Relaxed structures from a DFT study of Ti substituting for Ni at the coincidence interface of NiAl(110) with O-terminated α-quartz SiO2(0001)

They can include metastable forms and reference structures, such as a clean host or a free molecule. Learned potentials proposed many of the starting structures, and made any amorphous part.

A slab (Al92Ni91O96Si40Ti, net moment 1.9 μB), relaxed in r2SCAN with the first 54 atoms held:
320
Lattice="8.5906 0 0 0 20.2483 0 0 0 36.5" pbc="T T F"
Si 1.721 12.199 15.049
O 2.204 10.683 15.067
Si 1.805 7.101 15.336
Si 5.924 9.851 15.316
Si 1.688 17.089 15.341
Si 6.051 14.707 15.378
Si 6.151 19.43 15.353
Si 1.35 2.234 15.541
Si 5.831 4.633 15.468
O 5.475 0.411 16.125
O 1.165 8.38 16.137
O 6.087 8.532 16.229
O 5.422 11.062 16.289
O 6.557 13.489 16.318
O 2.344 15.921 16.283
O 1.01 3.581 16.354
O 2.326 6.003 16.386
O 5.229 15.69 16.383
O 0.728 17.831 16.438
O 6.41 18.176 16.367
O 6.87 3.853 16.504
Al 2.36 9.73 16.47
O 1.416 0.973 16.603
O 4.889 5.296 16.65
O 1.46 12.817 16.575
Al 8.49 4.444 17.481
Al 3.287 5 17.531
Al 5.874 12.322 17.498
Al 5.809 16.915 17.548
Al 3.006 16.685 17.829
Al 0.069 16.781 17.811
Al 0.117 0.612 17.944
Al 2.833 0.674 17.907
Al 5.644 0.659 17.853
Al 0.334 8.46 17.875
Al 0.188 12.48 17.932
Al 2.891 12.56 17.924
Ni 1.487 14.754 17.912
Al 5.774 8.43 17.958
Ni 4.417 14.513 18.017
Ni 7.367 14.653 18.017
Al 5.869 4.613 18.116
Ni 4.17 10.477 18.078
Ni 1.561 18.764 18.133
Ni 7.201 18.951 18.122
Ni 7.101 2.482 18.219
Ni 1.925 3.15 18.195
Ni 1.363 6.28 18.234
Ni 4.206 18.799 18.171
Ni 4.3 2.659 18.31
Ni 7.466 6.517 18.319
Ni 7.521 10.481 18.267
Ni 2.962 8.428 18.371
Ni 1.549 10.507 18.466
O 3.619 18.618 6.503
O 4.514 12.817 6.594
O 8.093 16.005 6.605
O 0.291 10.148 6.721
O 0.009 0.394 6.843
O 4.613 2.854 6.846
O 8.557 5.292 6.85
O 4.348 7.269 6.87
O 5.251 11.876 7.678
O 0.922 4.362 7.766
O 5.014 16.924 7.787
O 0.911 19.725 7.816
O 5.272 1.83 7.907
O 0.965 9.303 7.918
Si 7.527 16.323 8.05
Si 3.849 18.122 8.016
O 5.217 6.63 8.069
Si 4.05 12.869 8.143
Si 8.335 10.337 8.232
O 6.292 17.476 8.17
Si 8.287 0.369 8.429
Si 4.066 2.82 8.366
Si 8.296 5.2 8.441
Si 3.971 7.627 8.402
O 2.628 12.287 8.579
O 6.916 9.771 8.678
O 6.962 14.954 8.742
O 2.58 17.402 8.698
O 2.621 2.279 8.757
O 7.056 4.423 9.072
O 2.669 7.04 9.105
O 4.365 9.041 9.066
O 0.115 11.643 9.105
O 4.423 14.099 9.107
O 8.553 17.044 9.089
O 4.404 19.228 9.07
O 7.016 19.92 9.058
O 0.129 1.6 9.385
O 4.447 3.979 9.425
O 0.092 6.423 9.422
Si 5.734 9.573 9.749
Si 1.529 12.128 9.747
Si 5.807 14.618 9.795
Si 1.383 17.335 9.763
Si 5.695 19.638 9.929
Si 1.565 2.074 9.953
Si 5.846 4.386 10.13
Si 1.427 6.998 10.13
O 5.403 10.953 10.513
O 1.347 13.518 10.525
O 1.288 18.725 10.611
O 5.352 0.792 10.682
O 1.101 8.476 10.689
O 5.47 15.913 10.69
O 1.327 3.461 10.763
O 5.669 5.838 10.816
O 6.234 8.461 10.814
O 2.006 10.986 10.79
O 6.307 13.432 10.78
O 1.712 16.149 10.815
O 2.147 0.959 10.963
O 6 18.515 11.057
O 6.157 3.275 11.268
O 1.823 5.999 11.357
Si 1.655 9.666 11.636
Si 5.829 12.111 11.555
Si 1.588 14.736 11.551
Si 6.063 7.13 11.69
Si 5.788 17.074 11.746
Si 1.777 19.813 11.689
Si 5.725 1.824 11.849
Si 1.515 4.524 11.953
O 3.014 9.156 12.33
O 2.977 14.537 12.372
O 7.461 6.893 12.469
O 7.064 11.631 12.46
O 4.531 12.422 12.476
O 0.285 14.746 12.534
O 3.07 19.315 12.513
O 7.151 16.767 12.577
O 4.381 2.006 12.743
O 0.517 10.003 12.728
O 4.487 17.106 12.73
O 0.581 20.116 12.73
O 6.929 1.28 12.767
O 0.125 4.592 12.815
O 4.872 7.339 12.763
O 2.749 4.113 12.926
Si 3.886 13.626 13.338
Si 3.948 8.472 13.431
Si 8.174 15.881 13.443
Si 8.122 11.023 13.493
Si 3.876 18.369 13.533
Si 8.121 0.66 13.641
Si 8.047 5.869 13.561
Si 3.683 3.058 13.72
O 0.822 16.733 14.042
O 4.851 9.607 14.132
O 5.101 14.36 14.114
O 5.176 19.108 14.118
O 0.358 12.251 14.18
O 0.23 1.899 14.435
O 0.664 6.548 14.374
O 4.874 3.826 14.5
O 2.901 13.115 14.5
O 6.825 5.526 14.576
O 3.068 7.731 14.569
O 7.354 10.218 14.66
O 7.588 19.859 14.744
O 2.796 2.309 14.84
O 7.402 15.331 14.755
O 2.925 17.975 14.787
Ni 7.178 16.689 19.719
Ni 4.479 12.616 19.769
Ni 7.212 12.616 19.822
Ni 1.525 16.651 19.847
Ni 4.454 16.679 19.778
Ni 7.224 0.533 19.928
Al 0.121 14.619 19.903
Al 2.962 14.636 19.871
Al 5.852 14.645 19.898
Ni 1.518 0.44 19.99
Ni 4.359 0.491 19.994
Al 0.159 2.54 19.963
Ni 7.337 4.527 20.024
Ni 4.301 4.555 20.016
Al 5.813 6.529 20.037
Al 2.988 6.612 20.006
Ni 7.271 8.548 20
Al 5.835 10.588 19.981
Ni 1.552 12.588 20.02
Al 0.063 18.699 19.986
Al 5.803 18.743 19.991
Al 5.795 2.542 20.13
Ni 1.557 4.577 20.138
Ni 4.519 8.579 20.127
Al 2.919 18.69 20.057
Al 2.915 2.48 20.181
Al 0.153 6.569 20.216
Ni 1.476 8.592 20.246
Al 0.073 10.595 20.237
Al 3.061 10.556 20.169
Ni 1.546 14.632 21.89
Ni 7.239 14.644 21.919
Ni 4.417 14.655 21.885
Al 0.069 16.654 21.898
Al 2.978 16.654 21.904
Al 5.835 16.672 21.909
Al 0.079 0.474 22.007
Al 5.828 0.474 22.023
Ni 7.282 2.494 22.028
Ni 4.412 6.539 22.042
Al 0.075 12.637 22.009
Al 3.019 12.631 21.993
Al 5.819 12.633 21.952
Ni 1.489 18.681 22.014
Ni 4.406 18.677 21.995
Ni 7.249 18.692 22.009
Al 2.949 0.462 22.053
Ni 1.482 2.502 22.096
Ni 4.396 2.498 22.096
Al 0.1 4.526 22.111
Al 2.969 4.53 22.121
Al 5.83 4.519 22.067
Ni 7.23 6.524 22.096
Ni 1.578 6.557 22.135
Al 2.998 8.568 22.13
Al 5.863 8.56 22.11
Ni 1.566 10.605 22.132
Ni 4.456 10.593 22.112
Ni 7.199 10.619 22.11
Al 0.069 8.57 22.159
Al 0.103 14.643 23.944
Al 2.971 14.646 23.942
Ni 1.538 16.669 23.91
Ni 1.557 12.609 24.018
Ni 7.214 12.628 24.035
Al 5.816 14.655 23.955
Ni 4.407 16.686 23.974
Ni 7.235 16.669 23.996
Al 0.096 18.698 24.021
Al 2.955 18.702 24.003
Al 5.825 18.695 24.024
Ni 1.509 0.492 24.052
Ni 4.418 0.485 24.056
Ni 7.256 0.479 24.063
Al 0.082 2.512 24.113
Al 2.963 2.502 24.095
Al 5.852 2.495 24.111
Ni 1.518 4.536 24.133
Ni 4.44 4.501 24.128
Ni 7.245 4.531 24.144
Al 0.084 6.548 24.143
Al 3.002 6.54 24.115
Al 5.822 6.54 24.143
Ni 4.417 8.565 24.132
Al 0.09 10.6 24.095
Al 2.982 10.597 24.101
Al 5.833 10.603 24.13
Ni 4.419 12.614 24.091
Ni 1.527 8.577 24.153
Ni 7.258 8.563 24.175
Ni 4.354 14.682 25.95
Ni 7.283 14.67 25.942
Al 0.177 16.658 25.925
Al 2.97 0.475 26.037
Al 0.085 12.629 25.984
Ni 1.542 14.619 25.969
Al 2.918 16.67 25.961
Ni 1.543 18.706 26.048
Ni 4.349 18.692 26.004
Ni 7.292 18.653 26.017
Al 5.84 0.418 26.101
Al 0.107 0.471 26.071
Ni 1.544 2.491 26.1
Ni 4.421 2.484 26.13
Al 2.966 4.505 26.106
Ni 1.598 6.55 26.073
Al 2.971 8.592 26.124
Ni 1.522 10.613 26.094
Ni 4.394 10.615 26.094
Ni 7.264 10.604 26.105
Al 2.989 12.629 26.097
Al 5.788 16.658 26.085
Ni 7.265 2.508 26.169
Al 0.1 4.547 26.171
Al 5.844 4.528 26.223
Ni 4.373 6.555 26.168
Ni 7.189 6.559 26.202
Al 0.111 8.547 26.198
Al 5.799 8.589 26.156
Al 5.776 12.702 26.201
Ni 1.467 12.649 27.918
Ni 7.347 12.616 27.935
Ni 4.194 16.568 27.945
Ni 7.458 16.655 27.85
Ni 1.613 0.402 27.969
Ni 4.38 0.46 28.02
Ni 7.259 0.467 28.033
Ni 0.209 6.546 28.032
Ni 5.877 14.745 27.953
Ni 1.494 16.673 28.03
Ni 5.795 18.518 27.962
Ni 1.559 4.437 28.076
Ni 4.292 4.561 28.102
Ni 7.232 8.622 28.101
Ni 1.613 8.72 28.118
Ni 4.325 8.72 28.074
Al 0.068 14.596 28.059
Al 2.983 14.562 28.076
Al 0.071 18.758 28.088
Al 0.196 2.352 28.224
Al 2.988 2.454 28.225
Al 5.834 2.488 28.245
Al 5.851 10.647 28.157
Al 0.096 10.654 28.226
Al 2.961 10.752 28.169
Al 3.052 18.656 28.164
Al 2.834 6.588 28.255
Al 5.707 6.723 28.29
Ti 7.522 4.724 28.63
Al 5.868 16.709 29.576
Al 5.819 19.934 29.723
Al 0.117 7.974 29.789
Al 8.587 16.682 29.951
Al 5.348 4.588 30.111
